Relaxed structures from a DFT study of the etch step HBr(g) → Br (on 1 Mo) + H (on 2 Mo) (HBr splitting its H-Br bond, starting over Mo and S) on monolayer MoS2, with one top S in 16 missing

They can include metastable forms and reference structures, such as a clean host or a free molecule. Learned potentials proposed many of the starting structures, and made any amorphous part.

A slab (Mo16S31), relaxed in r2SCAN+rVV10 with the first atom held:
47
Lattice="12.6927 0 0 -6.3464 10.9922 0 0 0 17.5" pbc="T T F"
S 1.587 0.916 6.052
S 6.331 9.179 6.002
S 4.747 0.936 6.101
S 7.913 0.936 6.101
S 11.074 0.916 6.052
S -0.015 3.68 6.075
S 3.167 3.677 6.09
S 6.33 3.678 6.1
S 9.493 3.676 6.09
S -1.604 6.432 6.076
S 1.572 6.431 6.076
S 4.767 6.425 6.052
S 7.893 6.425 6.052
S -3.196 9.201 6.052
S -0.016 9.19 6.09
S 3.165 9.201 6.053
Mo -0.016 1.819 7.606
Mo 3.152 1.839 7.644
Mo 9.509 1.839 7.644
Mo -1.607 4.596 7.632
Mo 1.576 4.595 7.633
Mo 4.751 4.608 7.644
Mo 7.91 4.607 7.644
Mo -3.217 7.362 7.607
Mo -0.016 7.352 7.633
Mo 3.184 7.362 7.607
Mo 6.331 7.402 7.569
Mo -4.823 10.066 7.569
Mo -1.615 10.095 7.644
Mo 1.582 10.094 7.645
Mo 4.792 10.066 7.57
Mo 6.331 1.851 7.66
S 1.524 0.863 9.162
S 4.733 0.928 9.208
S 7.928 0.928 9.209
S 11.137 0.863 9.162
S -0.016 3.659 9.172
S 3.154 3.685 9.197
S 6.331 3.694 9.208
S 9.508 3.684 9.196
S -1.622 6.441 9.172
S 1.59 6.441 9.172
S 4.783 6.506 9.162
S 7.878 6.505 9.162
S -3.274 9.173 9.162
S -0.017 9.174 9.197
S 3.242 9.174 9.162

A slab (BrHMo16S31), relaxed in r2SCAN+rVV10 with the first atom held:
49
Lattice="12.6927 0 0 -6.3464 10.9922 0 0 0 17.5" pbc="T T F"
S 1.587 0.916 6.052
S 6.331 9.177 6.008
S 4.748 0.935 6.101
S 7.914 0.935 6.1
S 11.075 0.916 6.052
S -0.015 3.678 6.078
S 3.167 3.676 6.09
S 6.331 3.678 6.1
S 9.495 3.676 6.09
S -1.604 6.431 6.078
S 1.574 6.431 6.078
S 4.767 6.425 6.052
S 7.895 6.424 6.052
S -3.195 9.199 6.052
S -0.015 9.188 6.09
S 3.165 9.199 6.052
Mo -0.015 1.817 7.609
Mo 3.152 1.838 7.644
Mo 9.51 1.838 7.644
Mo -1.607 4.594 7.634
Mo 1.576 4.594 7.634
Mo 4.751 4.607 7.645
Mo 7.911 4.607 7.645
Mo -3.217 7.362 7.609
Mo -0.015 7.351 7.634
Mo 3.186 7.362 7.609
Mo 6.331 7.397 7.572
Mo -4.819 10.068 7.571
Mo -1.614 10.094 7.644
Mo 1.583 10.094 7.644
Mo 4.788 10.068 7.571
Mo 6.331 1.85 7.659
S 1.528 0.864 9.164
S 4.734 0.927 9.208
S 7.928 0.927 9.208
S 11.134 0.864 9.164
S -0.015 3.659 9.174
S 3.154 3.683 9.197
S 6.331 3.693 9.209
S 9.508 3.683 9.197
S -1.621 6.441 9.174
S 1.591 6.441 9.174
S 4.782 6.502 9.164
S 7.88 6.501 9.164
S -3.27 9.174 9.164
S -0.015 9.174 9.197
S 3.24 9.175 9.164
H 6.329 9.177 10.302
Br 6.33 9.179 11.736

A slab (BrHMo16S31), relaxed in r2SCAN+rVV10 with the first atom held:
49
Lattice="12.6927 0 0 -6.3464 10.9922 0 0 0 17.5" pbc="T T F"
S 1.587 0.916 6.052
S 6.331 9.179 5.999
S 4.747 0.936 6.101
S 7.913 0.936 6.101
S 11.075 0.916 6.051
S -0.015 3.679 6.078
S 3.168 3.676 6.092
S 6.33 3.677 6.101
S 9.494 3.676 6.09
S -1.604 6.431 6.077
S 1.572 6.431 6.077
S 4.765 6.424 6.052
S 7.896 6.424 6.05
S -3.196 9.201 6.051
S -0.016 9.189 6.091
S 3.163 9.2 6.051
Mo -0.016 1.817 7.608
Mo 3.152 1.839 7.645
Mo 9.509 1.839 7.644
Mo -1.607 4.595 7.633
Mo 1.576 4.595 7.634
Mo 4.751 4.607 7.646
Mo 7.91 4.607 7.644
Mo -3.216 7.362 7.607
Mo -0.016 7.351 7.634
Mo 3.183 7.363 7.607
Mo 6.331 7.402 7.564
Mo -4.823 10.065 7.569
Mo -1.615 10.094 7.645
Mo 1.582 10.095 7.645
Mo 4.791 10.065 7.568
Mo 6.33 1.849 7.661
S 1.525 0.86 9.162
S 4.733 0.927 9.21
S 7.928 0.928 9.209
S 11.135 0.86 9.162
S -0.016 3.658 9.173
S 3.153 3.683 9.198
S 6.332 3.693 9.209
S 9.507 3.684 9.197
S -1.622 6.441 9.173
S 1.589 6.442 9.173
S 4.782 6.508 9.162
S 7.878 6.506 9.161
S -3.275 9.174 9.163
S -0.016 9.174 9.198
S 3.242 9.175 9.163
H 5.94 8.264 10.897
Br 6.334 9.259 11.837

A slab (BrHMo16S31), relaxed in r2SCAN+rVV10 with the first atom held:
49
Lattice="12.6927 0 0 -6.3464 10.9922 0 0 0 17.5" pbc="T T F"
S 1.587 0.916 6.052
S 7.968 0.867 6.139
S 0 3.611 6.128
S 3.181 3.643 6.105
S 6.373 3.631 6.139
S -1.58 6.349 6.128
S 1.612 6.367 6.133
S -3.121 9.071 6.052
S 0.037 9.088 6.106
S 11.111 0.812 6.182
S 4.784 0.871 6.152
S 9.524 3.608 6.159
S 4.805 6.388 6.195
S 7.896 6.38 6.182
S 3.226 9.122 6.194
S 6.329 9.092 6.211
Mo -4.688 10.057 7.524
Mo 3.13 1.817 7.648
Mo -1.57 9.958 7.648
Mo 0.02 1.772 7.678
Mo 6.404 1.806 7.69
Mo 9.533 1.771 7.718
Mo -1.571 4.529 7.693
Mo 1.594 4.533 7.68
Mo 4.762 4.509 7.696
Mo 7.939 4.534 7.719
Mo -3.163 7.287 7.677
Mo 0.014 7.269 7.68
Mo 3.173 7.269 7.724
Mo 1.578 10.024 7.696
Mo 6.344 7.301 7.806
Mo 4.784 10 7.806
S 4.748 0.85 9.089
S 1.584 0.803 9.193
S 0.015 3.603 9.237
S 3.156 3.605 9.242
S -1.58 6.366 9.237
S -3.221 9.125 9.194
S -0.008 9.085 9.241
S 7.948 0.859 9.263
S 11.131 0.897 9.281
S 6.356 3.617 9.263
S 9.542 3.618 9.258
S 1.575 6.346 9.253
S 4.731 6.306 9.278
S 7.981 6.355 9.281
S 3.117 9.099 9.278
Br 6.09 8.955 9.901
H 4.729 0.84 10.445

A slab (BrHMo16S31), relaxed in r2SCAN+rVV10 with the first atom held:
49
Lattice="12.6927 0 0 -6.3464 10.9922 0 0 0 17.5" pbc="T T F"
S 1.587 0.916 6.052
S 11.077 0.93 6.018
S -0.018 3.68 6.032
S 9.49 3.675 6.04
S 4.753 0.928 6.058
S 7.908 0.902 6.084
S 3.164 3.687 6.052
S 6.322 3.675 6.067
S -1.613 6.435 6.052
S 4.737 6.45 6.102
S 7.887 6.429 6.069
S 1.584 6.45 6.083
S -3.193 9.187 6.062
S 0 9.18 6.088
S 3.131 9.183 6.108
S 6.358 9.166 6.109
Mo 4.742 10.109 7.54
Mo -0.015 1.843 7.581
Mo 6.325 1.84 7.626
Mo 9.499 1.848 7.6
Mo 3.164 1.852 7.608
Mo -1.612 4.59 7.594
Mo 1.56 4.585 7.601
Mo 4.736 4.593 7.627
Mo 7.918 4.588 7.613
Mo -3.201 7.344 7.615
Mo -0.034 7.336 7.625
Mo 6.331 7.331 7.649
Mo -4.745 10.101 7.634
Mo -1.609 10.091 7.621
Mo 3.132 7.371 7.691
Mo 1.564 10.066 7.696
S 11.074 0.92 9.125
S -0.032 3.663 9.148
S 4.738 0.934 9.177
S 1.575 0.963 9.154
S 7.92 0.956 9.19
S 3.143 3.676 9.165
S 6.33 3.674 9.173
S 9.509 3.672 9.157
S -1.621 6.409 9.165
S 1.532 6.39 9.182
S 4.736 6.397 9.201
S 7.928 6.401 9.174
S -3.174 9.169 9.181
S -0.06 9.158 9.195
S 2.966 9.075 9.446
Br 6.305 9.187 9.449
H 2.018 8.52 10.325
